Relaxed structures from a DFT study of the gas-phase ligand exchange InF3 + AlH3 → InHF2 + AlH2F

They can include metastable forms and fragments. Learned potentials proposed many of the starting structures.

A free molecule (2 F, 1 H and 1 In atoms, singlet), relaxed in ωB97X-D3(BJ):
4
pbc="F F F"
In -0.149 0.045 0
F 1.172 0.44 1.361
F 0.738 -1.003 -1.367
H -1.761 0.518 0.007

The products' complex (1 Al, 3 F, 3 H and 1 In atoms, singlet), relaxed in ωB97X-D3(BJ):
8
pbc="F F F"
In 0.382 -0.154 -1.423
F 0.149 1.336 0.215
F -1.278 0.149 -2.38
F 1.026 -0.3 2.289
Al -0.292 0.098 1.368
H -1.746 0.161 1.938
H 1.941 -0.173 -2.052
H -0.182 -1.116 0.046
